Relaxed crystal structures

LaWO4 (P2/c), relaxed in r2SCAN+U:
{"group": "P2/c", "cell": {"a": 5.332, "b": 5.776, "c": 5.387, "beta": 97.07}, "sites": [["La", "2e", 0, 0.2364, 0.25], ["W", "2f", 0.5, 0.6828, 0.25], ["O", "4g", 0.2522, 0.1062, 0.6294], ["O", "4g", 0.2813, 0.434, 0.9945]]}

Li7W5O16 (P-1), relaxed in r2SCAN+U:
{"group": "P-1", "cell": {"a": 5.965, "b": 5.996, "c": 10.362, "alpha": 74.16, "beta": 73.4, "gamma": 62.06}, "sites": [["Li", "1a", 0, 0, 0], ["Li", "2i", 0.1759, 0.1693, 0.4412], ["Li", "2i", 0.2531, 0.2527, 0.7552], ["Li", "2i", 0.2985, 0.3192, 0.0573], ["W", "1h", 0.5, 0.5, 0.5], ["W", "2i", 0.2366, 0.7582, 0.2387], ["W", "2i", 0.2693, 0.7528, 0.7643], ["O", "2i", 0.0988, 0.1178, 0.1421], ["O", "2i", 0.1164, 0.0915, 0.6451], ["O", "2i", 0.1277, 0.6394, 0.1388], ["O", "2i", 0.1813, 0.6126, 0.6237], ["O", "2i", 0.3715, 0.8701, 0.8653], ["O", "2i", 0.373, 0.8322, 0.3706], ["O", "2i", 0.377, 0.3966, 0.3696], ["O", "2i", 0.3861, 0.3864, 0.858]]}
